Relaxed structures: amorphous SiO2/HfO2 with an oxide layer of 75% Cs and 25% Sc

Each slab has the added oxide between SiO2 below and HfO2 above. Learned potentials melted, quenched and relaxed it. DFT then relaxed only its middle, for up to 12 steps.

A slab (Cs6Hf24O102Sc2Si24), relaxed in r2SCAN:
158
Lattice="10.5 0 0 0 10.5 0 0 0 30" pbc="T T F"
O 1.71 0.561 5.216
O 2.025 3.406 5.343
O 2.77 6.049 5.606
O 9.518 6.581 5.595
O 8.828 3.955 5.654
O 4.935 7.755 5.719
O 2.35 8.626 5.723
O 10.242 9.147 5.689
Si 1.447 2 5.937
O 10.325 1.927 6.059
Si 1.227 9.735 6.059
O 7.623 1.511 6.164
Si 3.375 7.465 6.174
Si 2.111 4.739 6.319
O 7.717 8.217 6.27
Si 8.882 2.516 6.431
Si 9.522 5.212 6.438
Si 9.323 7.994 6.378
Si 6.15 8.318 6.69
O 0.576 4.932 6.818
O 5.924 9.937 6.782
Si 6.875 0.625 7.33
O 2.175 1.933 7.394
O 3.033 4.495 7.615
O 1.116 10.161 7.649
O 8.635 5.38 7.806
O 3.365 7.484 7.799
O 9.944 7.774 7.884
O 8.842 2.826 8.029
O 5.944 7.46 8.07
O 8.086 10.448 8.175
O 5.98 1.523 8.323
Si 1.67 0.915 8.546
Si 8.258 4.146 8.781
Si 4.543 7.228 8.889
O 6.67 3.954 9.004
Si 3.402 4.382 9.169
O 2.896 0.329 9.424
Si 5.841 2.666 9.447
Si 9.827 8.173 9.427
O 0.754 1.798 9.541
O 4.296 3.081 9.506
O 4.288 5.709 9.496
O 8.191 8.175 9.747
Si 8.239 9.837 9.674
O 9.889 9.79 9.858
O 2.114 4.069 10.144
O 4.339 8.182 10.149
O 9.014 4.402 10.191
O 0.363 7.357 10.286
Si 1.396 2.712 10.734
O 7.359 10.443 10.838
O 6.422 2.32 10.907
Si 3.221 0.375 11.013
O 4.788 0.461 11.297
O 2.426 1.721 11.559
Si 6.299 0.894 11.711
O 0.191 3.073 11.725
O 2.481 6.893 11.713
Si 3.647 8.091 11.658
O 2.755 9.5 11.732
Si 9.563 4.305 11.756
Si 0.863 6.93 11.772
O 0.1 5.557 12.055
O 4.745 7.835 12.732
Cs 9.768 0.524 12.811
O 8.455 4.167 12.842
Cs 7.568 7.209 12.773
O 0.369 7.998 12.896
Cs 4.545 4.727 13.004
O 6.65 0.867 13.224
Si 0.696 8.388 14.475
O 1.292 9.817 14.655
Cs 4.521 9.738 14.965
O 1.403 7.128 15.25
O 9.626 8.262 15.151
Cs 7.58 2.466 15.519
O 4.271 6.626 15.521
O 7.381 7.301 15.932
O 3.583 3.875 16.087
Cs 1.058 1.702 16.231
Si 8.387 8.516 16.246
Hf 2.755 5.693 16.354
O 0.633 4.85 16.535
O 7.67 9.921 16.526
Sc 10.481 6.732 16.724
Sc 5.739 6.437 16.832
O 6.329 4.562 17.357
O 9.275 8.378 17.658
O 5.613 1.934 17.9
Hf 4.5 3.629 17.882
O 1.635 6.581 17.95
O 4.001 5.776 17.995
O 9.275 3.583 18.365
O 9.499 6.026 18.433
O 2.516 0.83 18.533
O 9.413 0.852 18.468
O 2.41 3.731 18.494
Hf 0.555 4.551 18.642
O 6.534 6.855 18.641
Hf 8.058 9.914 18.657
Hf 7.718 4.858 18.877
O 6.095 9.82 19.144
O 3.863 8.383 19.554
Hf 2.764 6.695 19.736
Hf 5.841 1.499 19.821
Hf 2.442 9.861 19.846
Hf 9.235 2.154 19.918
O 4.389 3.03 19.882
O 7.341 3.139 19.856
O 1.082 8.325 19.875
Hf 2.452 2.255 19.999
Hf 9.731 7.322 20.033
O 0.576 3.085 20.088
Hf 5.883 7.909 20.103
O 8.135 8.501 20.118
O 7.79 0.702 20.435
O 0.894 5.782 20.378
O 4.103 0.535 20.542
O 8.11 5.858 20.539
O 4.494 6.126 20.542
O 1.049 0.608 20.575
O 2.604 1.881 22.117
O 6.104 1.888 22.122
O 9.598 1.885 22.111
O 2.613 7.129 22.112
O 6.119 7.136 22.116
O 9.603 7.13 22.107
O 2.609 4.602 22.313
O 6.108 4.608 22.319
O 9.608 4.602 22.308
O 2.611 9.854 22.304
O 6.109 9.858 22.311
O 9.606 9.857 22.301
Hf 0.857 0.469 22.59
Hf 4.359 0.472 22.602
Hf 7.857 0.476 22.596
Hf 0.858 5.715 22.594
Hf 4.359 5.72 22.601
Hf 7.861 5.723 22.598
Hf 2.605 3.131 23.704
Hf 6.106 3.138 23.709
Hf 9.604 3.132 23.7
Hf 2.61 8.383 23.695
Hf 6.114 8.385 23.701
Hf 9.609 8.384 23.691
O 0.849 1.835 24.065
O 4.352 1.838 24.078
O 7.857 1.843 24.074
O 0.856 4.279 24.128
O 4.353 4.281 24.133
O 7.858 4.286 24.129
O 0.858 7.088 24.06
O 4.364 7.088 24.071
O 7.869 7.092 24.073
O 0.86 9.529 24.115
O 4.359 9.529 24.125
O 7.862 9.536 24.122

A slab (Cs6Hf24O102Sc2Si24), relaxed in r2SCAN:
158
Lattice="10.5 0 0 0 10.5 0 0 0 30" pbc="T T F"
O 8.546 9.016 5.125
O 9.991 1.163 5.322
O 8.214 6.169 5.355
O 1.482 3.083 5.751
O 9.409 3.753 5.768
Si 7.879 7.685 5.889
Si 9.007 10.452 5.877
O 6.736 4.058 5.951
O 2.165 5.665 6.034
O 6.249 7.796 6.044
O 7.59 0.715 6.094
Si 10.462 2.546 6.111
Si 8.198 4.75 6.198
O 3.49 7.952 6.338
O 4.088 3.887 6.371
Si 2.477 4.132 6.519
O 5.176 10.099 6.56
Si 4.969 8.501 6.782
Si 2.273 7.023 6.932
Si 5.566 3.624 6.999
O 0.841 7.789 6.981
Si 6.334 0.602 7.112
O 9.816 9.944 7.202
O 5.664 2.043 7.312
O 8.616 7.689 7.326
O 10.492 2.224 7.694
Si 10.016 8.405 7.703
O 8.33 4.993 7.815
O 2.137 4.033 8.103
O 5.89 4.426 8.398
O 4.992 8.235 8.371
O 6.987 0.029 8.477
O 2.608 6.528 8.457
Si 7.31 4.896 9.079
Si 1.828 5.26 9.129
Si 0.098 1.621 9.16
O 1.176 0.441 9.344
O 0.169 5.236 9.347
O 10.291 8.19 9.254
O 9.122 1.173 9.502
O 2.672 8.926 9.695
Si 7.819 0.318 9.823
Si 4.269 8.568 9.781
O 7.232 6.314 9.894
O 7.842 3.828 10.183
O 0.546 2.708 10.253
O 4.927 9.932 10.409
O 8.36 9.438 10.455
Si 1.785 10.009 10.514
Si 0.391 4.243 10.657
O 1.988 4.814 10.738
Si 9.711 8.608 10.695
O 6.988 1.147 10.87
O 4.406 7.377 10.869
Si 7.611 6.764 11.429
O 0.522 9.339 11.36
O 9.161 7.326 11.53
O 2.756 0.305 11.568
Si 8.166 3.982 11.777
Si 4.355 10.476 11.85
O 9.817 4.238 11.871
O 6.587 7.764 12.137
O 7.575 5.392 12.313
Si 4.95 7.664 12.42
O 5.163 1.216 12.503
Si 6.871 1.275 12.495
O 7.47 2.851 12.668
O 4.421 9.18 12.823
Cs 4.015 3.948 13.047
O 7.575 0.283 13.436
O 4.511 6.647 13.51
Cs 1.547 7.165 14.281
Cs 7.144 6.842 15.23
O 4.634 2.968 15.643
Cs 8.927 10.301 15.93
Cs 3.968 10.465 15.883
Cs 9.359 3.535 16.095
O 2.732 5.261 16.294
Si 5.826 3.101 16.723
O 6.749 1.774 16.821
O 1.594 1.963 16.796
Sc 2.99 3.384 16.809
O 6.593 4.534 16.755
O 2.117 8.235 16.872
O 5.411 8.207 16.852
Sc 3.618 6.936 17.068
O 5.039 3.125 18.218
O 0.033 10.221 18.44
O 10.478 3.421 18.616
O 5.091 6.475 18.56
O 0.016 6.687 18.556
O 7.664 6.761 18.566
O 7.744 10.127 18.585
O 5.233 10.312 18.608
Hf 6.26 8.463 18.654
O 2.531 10.318 18.689
Hf 1.225 1.461 18.779
O 2.503 3.416 18.761
O 2.551 6.648 18.804
Hf 1.312 8.532 18.788
Hf 6.561 1.345 18.936
O 7.654 3.225 18.861
Hf 6.547 5.026 18.913
Hf 1.119 5.063 19.172
Hf 9.069 6.829 20.141
Hf 9.142 10.171 20.121
O 10.242 1.481 20.244
Hf 3.887 3.194 20.236
Hf 9.142 3.236 20.21
O 4.994 8.422 20.237
Hf 3.876 10.255 20.169
Hf 3.923 6.65 20.265
O 10.297 8.495 20.302
O 5.064 1.559 20.367
O 5.08 4.832 20.381
O 7.766 1.382 20.62
O 2.492 1.527 20.584
O 10.246 5.045 20.576
O 7.749 5.087 20.6
O 2.502 8.508 20.574
O 7.761 8.47 20.613
O 2.506 4.995 20.713
O 3.65 3.238 22.301
O 8.901 3.239 22.308
O 3.652 6.736 22.299
O 8.903 6.735 22.306
O 3.652 10.234 22.299
O 8.904 10.236 22.308
O 1.122 3.24 22.496
O 6.375 3.242 22.499
O 1.125 6.74 22.498
O 6.377 6.742 22.5
O 1.124 10.241 22.498
O 6.376 10.243 22.498
Hf 2.238 1.492 22.783
Hf 7.49 1.492 22.79
Hf 2.239 4.99 22.784
Hf 7.491 4.991 22.792
Hf 2.24 8.49 22.784
Hf 7.492 8.492 22.791
Hf 4.903 3.24 23.885
Hf 10.156 3.24 23.89
Hf 4.903 6.74 23.886
Hf 10.155 6.74 23.89
Hf 4.903 10.24 23.884
Hf 10.156 10.24 23.891
O 0.801 1.491 24.312
O 3.608 1.489 24.254
O 6.049 1.491 24.312
O 8.86 1.492 24.263
O 0.803 4.989 24.31
O 3.61 4.992 24.255
O 6.05 4.99 24.313
O 8.861 4.992 24.266
O 0.802 8.492 24.311
O 3.61 8.488 24.257
O 6.05 8.493 24.312
O 8.862 8.488 24.265

A slab (Cs6Hf24O102Sc2Si24), relaxed in r2SCAN:
158
Lattice="10.5 0 0 0 10.5 0 0 0 30" pbc="T T F"
O 1.194 2.421 5.131
O 9.444 0.815 5.49
O 1.853 4.984 5.513
O 3.773 2.955 5.556
O 1.628 7.661 5.608
Si 2.246 3.444 5.848
O 3.962 6.274 5.835
O 5.391 8.342 5.764
O 7.312 9.922 5.789
O 5.031 0.62 5.904
O 1.341 10.381 5.909
Si 0.433 1.247 5.952
O 9.752 8.802 6.079
Si 2.404 6.354 6.203
O 6.418 5.698 6.335
Si 0.856 8.887 6.347
Si 8.786 10.09 6.342
Si 5.823 9.786 6.378
Si 4.861 2.137 6.463
O 6.269 3.005 6.475
Si 5.295 6.881 6.478
Si 6.443 4.4 7.327
O 2.088 3.343 7.447
O 0.125 1.775 7.456
O 2.34 6.485 7.832
O 1.108 8.76 7.944
O 4.353 1.982 8.014
O 5.719 9.681 8.007
O 8.699 10.322 7.957
O 5.27 7.155 8.08
O 5.158 4.375 8.323
Si 0.986 2.712 8.436
O 7.704 4.504 8.358
Si 1.553 7.498 8.846
Si 5.941 8.342 8.935
O 0.121 3.906 9.083
Si 4.57 3.103 9.151
O 7.545 8.305 9.219
O 0.326 6.611 9.416
Si 8.305 9.746 9.382
O 1.474 1.735 9.614
O 3.243 3.693 9.834
O 7.287 0.321 10.029
Si 7.763 4.429 10.028
Si 0.127 5.163 10.097
O 2.37 8.085 10.105
O 5.456 2.329 10.286
O 9.633 9.556 10.276
O 7.97 2.857 10.44
O 5.205 8.456 10.357
O 9.093 5.17 10.646
Si 6.879 1.7 10.759
O 6.432 5.006 10.755
O 2.622 0.069 11.198
Si 1.66 1.369 11.162
O 1.344 4.936 11.187
Si 2.744 4.067 11.325
Si 2.349 8.984 11.454
O 0.23 0.931 11.834
Si 10.085 9.917 11.787
O 2.276 2.631 11.991
O 3.974 4.794 12.047
Si 5.154 8.259 11.969
O 0.848 8.919 12.144
Si 5.616 5.167 12.228
O 6.927 1.304 12.325
O 5.59 6.798 12.431
O 3.579 8.501 12.391
O 6.141 9.315 12.686
O 8.778 9.855 12.72
Si 7.259 10.413 13.145
O 6.294 4.406 13.402
Cs 9.011 3.32 13.624
O 7.255 0.202 14.684
Cs 1.666 0.169 15.054
Cs 8.168 6.893 15.253
O 9.884 1.647 15.786
Cs 5.64 2.81 16.119
O 10.042 9.124 16.161
Sc 8.587 10.416 16.244
Cs 4.676 9.554 16.567
O 8.644 4.277 16.911
O 7.406 9.039 17.12
O 3.012 1.556 17.167
Hf 9.624 2.663 17.43
Cs 2.514 4.92 17.629
O 8.198 1.296 17.745
O 2.229 8.542 17.654
Sc 0.238 8.513 17.904
O 8.815 6.883 18.082
O 0.723 2.789 18.73
Hf 8.01 5.191 18.754
Hf 2.329 1.366 18.922
Hf 7.335 8.299 18.925
O 0.638 10.396 18.892
O 6.442 6.363 19
O 6.27 3.199 19.1
O 0.957 6.949 19.125
O 5.084 8.418 19.12
O 8.856 3.307 19.396
O 6.774 10.284 19.433
Hf 7.488 1.62 19.625
Hf 2.727 8.129 19.594
O 3.52 6.295 19.743
O 3.417 10.371 19.712
O 3.362 2.864 19.836
O 9.226 8.665 19.939
O 8.782 5.607 20.514
Hf 10.447 3.084 20.689
Hf 5.04 3.244 20.696
Hf 10.364 6.695 20.726
Hf 5.179 6.795 20.681
Hf 5.116 9.89 20.679
Hf 10.344 10.184 20.715
O 9.052 1.27 20.836
O 1.111 1.452 21.134
O 0.841 4.868 21.148
O 5.995 1.481 21.152
O 5.937 4.942 21.237
O 6.55 8.34 21.201
O 1.107 8.507 21.177
O 3.894 8.365 21.306
O 10.374 6.675 22.849
O 5.124 10.172 22.849
O 10.374 10.175 22.849
O 5.125 3.172 22.852
O 10.375 3.173 22.851
O 5.124 6.675 22.851
O 2.403 3.166 23.047
O 7.653 3.167 23.047
O 2.403 6.665 23.046
O 7.653 6.665 23.049
O 2.403 10.166 23.046
O 7.653 10.166 23.046
Hf 1.289 1.416 23.335
Hf 6.54 1.416 23.334
Hf 1.29 4.916 23.334
Hf 6.54 4.918 23.336
Hf 1.29 8.416 23.333
Hf 6.54 8.416 23.335
Hf 3.876 3.165 24.436
Hf 9.127 3.167 24.436
Hf 3.875 6.665 24.436
Hf 9.126 6.666 24.434
Hf 3.876 10.165 24.434
Hf 9.126 10.166 24.435
O 5.171 1.418 24.807
O 10.421 1.421 24.808
O 5.171 4.92 24.807
O 10.421 4.921 24.805
O 5.171 8.421 24.808
O 10.422 8.421 24.805
O 2.731 1.415 24.861
O 7.981 1.416 24.859
O 2.73 4.915 24.861
O 7.981 4.916 24.863
O 2.73 8.415 24.859
O 7.981 8.416 24.86

A slab (Cs6Hf24O102Sc2Si24), relaxed in r2SCAN:
158
Lattice="10.5 0 0 0 10.5 0 0 0 30" pbc="T T F"
O 4.05 3.231 5.183
O 6.595 4.036 5.256
O 1.349 4.02 5.436
O 7.47 6.649 5.446
O 6.12 1.372 5.593
O 5.039 7.69 5.601
O 3.249 5.728 5.666
Si 5.555 2.891 5.768
O 6.96 9.418 5.803
Si 2.902 4.169 5.916
O 9.084 4.483 5.854
Si 7.578 5.099 6.02
Si 6.583 7.89 6.082
O 8.576 0.774 6.274
Si 0.034 3.964 6.42
Si 3.808 7.034 6.43
Si 7.029 0.372 6.529
O 2.605 8.134 6.54
O 0.008 2.388 6.808
O 0.534 10.145 6.772
Si 9.966 0.881 7.084
O 5.448 2.96 7.374
Si 1.488 8.949 7.426
O 2.979 3.756 7.507
O 0.316 5.029 7.611
O 6.995 5.216 7.555
O 6.71 7.757 7.707
O 4.504 6.445 7.804
O 0.514 7.755 7.981
O 6.599 0.377 8.153
Si 4.164 3.02 8.331
Si 6.077 6.374 8.274
O 2.411 9.719 8.511
O 9.461 0.794 8.614
Si 0.559 6.25 8.622
O 3.743 1.508 8.739
O 2.04 6.028 9.292
Si 2.525 0.59 9.371
O 1.14 1.346 9.553
O 4.787 3.805 9.628
Si 6.76 0.437 9.828
O 9.991 6.183 9.861
O 6.159 6.252 9.856
Si 9.978 0.879 10.117
O 7.698 3.553 10.365
O 5.937 9.611 10.427
O 8.216 0.505 10.53
O 5.929 1.74 10.507
Si 6.083 3.366 10.566
Si 2.458 6.483 10.781
O 2.492 8.082 10.817
O 10.487 9.923 10.752
O 2.957 0.176 10.909
O 10.012 2.329 10.972
O 3.873 5.972 11.322
Si 5.499 6.058 11.313
Si 8.769 3.185 11.55
Si 10.183 6.076 11.47
O 5.878 4.521 11.777
O 1.295 5.847 11.764
Si 2.776 9.339 11.79
O 9.384 4.725 12.022
Si 5.777 9.082 11.963
O 6.004 7.417 12.105
O 9.902 7.585 12.132
Si 10.371 9.204 12.186
Cs 2.219 2.903 12.326
O 4.218 9.202 12.54
O 8.13 2.162 12.669
O 1.446 9.323 12.781
O 6.77 10.014 12.836
O 9.378 10.099 13.1
Si 8.006 0.559 13.289
O 7.805 0.853 14.817
Cs 8.142 6.133 14.936
O 6.558 4.017 15.34
Sc 7.824 2.719 15.807
O 9.606 3.685 15.976
Cs 1.857 7.556 16.402
Cs 4.728 0.979 16.844
Cs 9.8 10.467 16.857
Cs 4.701 4.982 17.146
O 7.432 1.854 17.509
O 1.3 2.074 17.59
Hf 0.189 3.681 17.641
O 1.46 5.216 17.558
O 9.119 3.745 19.051
O 6.077 0.037 19.247
O 3.602 3.292 19.2
O 6.053 7.172 19.241
O 3.333 0.055 19.314
O 3.294 7.233 19.268
O 8.553 7.237 19.32
O 0.799 7.332 19.272
O 0.83 10.494 19.314
O 8.581 0.008 19.38
O 6.358 3.69 19.38
Hf 7.299 1.803 19.494
Hf 2.068 1.823 19.584
O 1.112 3.699 19.613
Hf 1.94 5.594 19.625
Sc 7.281 5.471 19.784
Hf 7.226 8.848 19.779
Hf 1.995 8.921 19.875
Hf 4.768 3.585 20.807
Hf 4.685 7.1 20.826
Hf 4.689 0.141 20.862
Hf 9.935 0.148 20.875
Hf 10.001 3.657 20.909
Hf 9.871 7.191 20.854
O 0.581 1.834 21.04
O 5.831 1.826 21.005
O 5.783 5.419 21.123
O 0.544 5.532 21.075
O 8.569 1.968 21.198
O 3.279 5.37 21.189
O 5.799 8.859 21.178
O 3.3 1.821 21.322
O 8.568 5.354 21.311
O 0.548 8.897 21.271
O 3.304 8.88 21.366
O 8.505 8.869 21.357
O 4.432 0.134 22.993
O 9.681 0.135 22.987
O 4.429 3.631 22.994
O 9.679 3.632 22.989
O 4.427 7.129 22.988
O 9.676 7.13 22.982
O 1.902 0.134 23.187
O 7.149 0.13 23.184
O 1.899 3.632 23.188
O 7.148 3.629 23.187
O 1.896 7.132 23.177
O 7.147 7.131 23.176
Hf 3.016 1.883 23.478
Hf 8.265 1.88 23.471
Hf 3.013 5.383 23.472
Hf 8.263 5.381 23.466
Hf 3.013 8.881 23.469
Hf 8.263 8.88 23.464
Hf 0.426 0.13 24.575
Hf 5.677 0.128 24.578
Hf 0.424 3.631 24.577
Hf 5.677 3.63 24.579
Hf 0.424 7.131 24.569
Hf 5.676 7.128 24.572
O 9.627 1.883 24.949
O 4.377 5.384 24.949
O 9.626 5.386 24.945
O 4.379 8.879 24.944
O 9.628 8.882 24.939
O 1.57 1.882 25.002
O 4.379 1.884 24.958
O 6.821 1.878 24.998
O 1.568 5.384 24.995
O 6.821 5.382 24.993
O 1.571 8.878 24.994
O 6.822 8.877 24.994

A slab (Cs6Hf24O102Sc2Si24), relaxed in r2SCAN:
158
Lattice="10.5 0 0 0 10.5 0 0 0 30" pbc="T T F"
O 5.556 5.339 5.308
O 2.915 6.08 5.334
O 3.831 10.454 5.347
O 4.749 7.971 5.428
O 6.627 9.704 5.451
O 1.243 9.675 5.582
Si 4.431 6.442 5.813
O 9.223 9.119 5.85
O 7.293 3.114 5.86
Si 5.069 9.499 5.887
O 1.045 4.351 5.968
O 0.517 7.113 5.967
Si 2.395 0.167 6.145
O 1.891 1.73 6.2
Si 1.555 5.878 6.224
O 9.864 2.401 6.271
Si 6.113 4.17 6.306
Si 0.204 8.68 6.358
Si 7.862 9.688 6.528
Si 0.844 2.901 6.705
Si 8.362 2.306 6.837
O 4.822 3.277 6.778
O 8.015 0.734 7.016
O 4.457 6.346 7.427
O 5.171 9.845 7.486
O 6.718 4.893 7.645
O 2.683 10.059 7.632
O 7.599 8.615 7.743
O 1.917 5.953 7.805
O 0.293 8.938 7.965
O 8.348 3.036 8.308
O 0.941 3.118 8.318
Si 4.509 2.993 8.358
Si 3.371 5.82 8.49
Si 4.021 10.445 8.467
O 3.85 1.557 8.557
Si 7.117 3.914 8.888
O 3.652 4.265 8.907
O 5.884 2.932 9.171
Si 7.566 8.627 9.346
Si 0.062 8.569 9.539
O 3.559 6.825 9.72
O 9.031 8.171 9.841
O 7.22 10.135 9.812
O 4.216 9.797 9.901
Si 0.886 3.067 9.95
O 6.584 7.504 9.998
O 7.327 4.901 10.161
O 0.893 7.317 10.159
O 0.367 9.965 10.313
O 10.151 2.066 10.376
O 0.763 4.612 10.454
O 2.157 2.384 10.766
Si 6.745 6.196 10.957
Si 7.182 0.448 11.241
Si 10.197 0.652 11.197
Si 0.938 6.053 11.209
Si 3.807 6.766 11.301
O 6.858 1.945 11.401
Si 4.408 9.767 11.492
O 5.203 5.939 11.553
O 8.759 0.182 11.81
O 2.453 6.098 11.908
O 4.014 8.248 11.968
O 5.942 10.033 11.998
O 3.363 0.318 12.132
Si 2.269 1.55 12.178
O 7.66 6.442 12.242
O 10.339 6.217 12.343
O 0.765 0.899 12.424
Si 8.982 6.289 13.305
Cs 6.333 3.605 13.427
O 2.699 2.397 13.457
O 8.806 4.949 14.138
O 8.96 7.626 14.171
Cs 6.239 8.287 14.296
Cs 9.648 10.171 14.758
Sc 3.344 1.64 15.195
Cs 0.195 3.552 15.573
O 1.861 0.558 15.914
O 5.124 0.995 16.002
O 3.781 3.278 16.166
Cs 3.085 6.301 16.795
Cs 8.287 6.577 16.936
O 7.22 3.626 17.134
O 7.266 9.572 17.107
Hf 5.427 2.767 17.223
Sc 5.443 10.199 17.556
O 3.37 9.402 17.848
Hf 1.639 10.39 17.756
O 10.355 9.46 18.027
O 6.759 1.299 18.342
O 1.59 1.764 18.451
O 4.68 4.34 18.458
O 9.598 4.581 18.529
O 9.446 1.499 18.612
O 4.366 1.606 18.611
Hf 8.347 10.236 18.652
Hf 8.289 3.143 18.802
O 1.856 4.803 18.781
O 5.376 8.447 18.908
Hf 2.912 3.179 19.153
O 1.764 7.613 19.399
O 8.474 8.347 19.443
Hf 3.445 8.62 19.796
O 6.981 6.194 19.994
Hf 0.067 8.464 20.046
O 1.633 10.117 19.955
O 6.758 3.238 20.123
Hf 0.326 4.806 20.096
Hf 0.41 1.428 20.212
Hf 5.665 1.377 20.228
Hf 5.504 4.967 20.213
O 6.96 10.254 20.254
Hf 6.667 8.136 20.364
O 1.588 3.079 20.64
O 9.563 3.125 20.649
O 4.288 3.15 20.729
O 10.003 6.596 20.681
O 4.348 6.753 20.654
O 4.308 10.253 20.707
O 9.66 10.29 20.679
O 0.344 1.416 22.318
O 5.594 1.416 22.316
O 0.346 4.917 22.32
O 5.595 4.918 22.318
O 0.348 8.411 22.323
O 5.596 8.414 22.319
O 3.068 1.424 22.512
O 8.317 1.415 22.51
O 3.066 4.927 22.514
O 8.318 4.919 22.514
O 3.068 8.422 22.513
O 8.32 8.416 22.513
Hf 4.183 3.175 22.8
Hf 9.433 3.167 22.801
Hf 4.185 6.673 22.802
Hf 9.437 6.668 22.805
Hf 4.183 10.172 22.8
Hf 9.434 10.167 22.801
Hf 1.597 1.422 23.902
Hf 6.845 1.415 23.901
Hf 1.597 4.923 23.906
Hf 6.848 4.917 23.903
Hf 1.6 8.42 23.907
Hf 6.849 8.416 23.903
O 0.301 3.173 24.276
O 2.744 3.174 24.326
O 5.551 3.171 24.274
O 7.993 3.165 24.324
O 0.306 6.667 24.281
O 2.749 6.675 24.333
O 5.556 6.668 24.276
O 7.998 6.668 24.331
O 0.302 10.172 24.276
O 2.744 10.174 24.325
O 5.55 10.17 24.275
O 7.993 10.166 24.325

A slab (Cs6Hf24O102Sc2Si24), relaxed in r2SCAN:
158
Lattice="10.5 0 0 0 10.5 0 0 0 30" pbc="T T F"
O 7.792 6.409 5.354
O 9.318 0.576 5.468
O 4.4 3.028 5.545
O 6.5 4.325 5.507
O 5.131 6.697 5.463
O 0.735 9.336 5.492
O 9.634 3.344 5.638
O 1.735 3.892 5.73
O 7.236 1.981 5.793
O 10.344 5.91 5.846
O 2.828 7.731 5.752
Si 6.416 5.857 5.929
Si 8.843 1.992 6.128
Si 5.953 2.95 6.109
O 9.013 8.357 6.108
Si 0.259 4.372 6.249
Si 9.833 9.723 6.204
Si 9.035 6.769 6.31
Si 2.049 9.017 6.349
Si 3.193 3.701 6.458
O 2.794 10.474 6.457
Si 3.943 6.858 6.565
O 3.531 5.275 6.939
O 3.059 2.506 7.58
O 6.294 5.914 7.558
O 9.304 1.963 7.697
O 5.747 2.725 7.698
Si 2.815 0.906 7.809
O 4.352 7.884 7.801
O 1.593 8.544 7.832
O 9.842 10.011 7.804
O 0.318 4.396 7.876
O 8.743 6.346 7.882
Si 10.226 0.905 8.531
O 1.346 0.961 8.5
O 3.918 0.04 8.695
Si 7.461 5.685 8.66
O 7.516 4.09 8.977
Si 4.163 8.917 9.043
Si 6.029 3.28 9.185
Si 0.773 4.859 9.381
O 0.919 6.512 9.441
Si 1.378 8.057 9.378
O 4.878 4.251 9.717
O 2.296 4.372 9.676
O 7.12 6.654 9.891
O 8.134 9.156 9.882
O 2.903 8.409 9.965
O 9.676 0.844 10.054
O 5.442 8.733 10.071
O 0.301 8.982 10.115
O 6.396 2.152 10.267
O 10.251 4.108 10.352
Si 6.994 8.162 10.498
Si 9.465 9.761 10.636
Si 3.551 4.453 10.671
Sc 8.632 2.993 10.798
O 3.669 5.878 11.438
O 3.457 3.297 11.799
O 7.843 4.492 11.765
Si 6.361 1.577 11.907
O 5.484 0.248 12.083
O 7.953 1.611 12.083
O 7.147 8.153 12.068
Sc 4.403 9.059 12.165
O 9.393 9.735 12.203
O 2.558 9.015 12.795
O 5.74 2.722 12.88
O 0.222 7.502 12.946
Si 3.879 6.192 13.052
Si 8.51 4.757 13.183
O 4.826 7.473 13.2
Si 4.238 3.24 13.278
Hf 8.863 8.074 13.303
Cs 0.733 1.456 13.472
O 4.459 4.83 13.717
Si 1.618 7.968 13.651
O 8.232 6.173 13.821
O 2.47 6.541 13.778
O 9.404 3.707 13.874
O 3.499 2.41 14.374
O 1.304 8.599 15.094
O 8.861 8.735 15.09
Cs 6.913 1.039 15.597
Cs 3.288 0.432 16.41
O 0.387 0.596 16.389
Cs 2.658 4.809 16.468
Cs 6.046 7.239 16.463
Hf 10.338 9.188 16.467
Cs 9.385 5.28 16.637
O 8.424 2.592 17.3
O 8.886 9.987 17.591
O 0.6 8.056 17.925
Hf 9.908 1.479 17.952
O 5.621 2.298 18.232
O 0.567 3.266 18.189
O 5.93 9.837 18.174
O 7.726 7.623 18.678
O 7.638 4.779 18.796
O 4.139 7.593 18.813
O 3.99 4.493 18.986
Hf 7.39 2.842 19.084
O 0.613 0.513 19.292
Hf 7.808 9.573 19.283
O 8.344 1.058 19.455
Hf 4.583 9.397 19.496
O 3.554 0.722 19.561
Hf 4.358 2.69 19.7
O 9.965 5.971 19.763
Hf 0.645 4.243 19.899
Hf 0.677 7.616 19.863
O 1.977 5.976 20.075
Hf 4.096 6.111 20.11
Hf 7.839 6.263 20.051
O 2.298 2.909 20.522
O 9.508 3.394 20.537
O 9.475 8.648 20.476
O 2.328 9.036 20.517
O 6.009 3.155 20.604
O 5.963 5.993 20.572
O 6.141 9.042 20.585
Hf 1.798 0.685 20.653
O 0.738 1.973 22.172
O 4.235 1.974 22.172
O 7.736 1.974 22.173
O 0.738 7.224 22.164
O 4.238 7.225 22.164
O 7.739 7.225 22.165
O 0.738 4.5 22.362
O 4.235 4.5 22.359
O 7.736 4.501 22.361
O 0.737 9.751 22.361
O 4.243 9.753 22.361
O 7.741 9.754 22.358
Hf 2.49 8.637 22.644
Hf 5.991 8.637 22.645
Hf 9.488 8.636 22.647
Hf 2.486 3.382 22.654
Hf 5.985 3.385 22.651
Hf 9.486 3.385 22.653
Hf 0.739 5.972 23.749
Hf 4.237 5.973 23.747
Hf 7.738 5.973 23.749
Hf 0.738 0.72 23.755
Hf 4.24 0.72 23.755
Hf 7.739 0.721 23.755
O 2.485 2.013 24.13
O 5.983 2.017 24.128
O 9.49 2.015 24.128
O 2.486 7.265 24.117
O 5.988 7.268 24.119
O 9.49 7.266 24.121
O 2.488 4.823 24.179
O 5.985 4.827 24.173
O 9.487 4.825 24.176
O 2.49 10.071 24.174
O 5.993 10.073 24.177
O 9.486 10.072 24.179
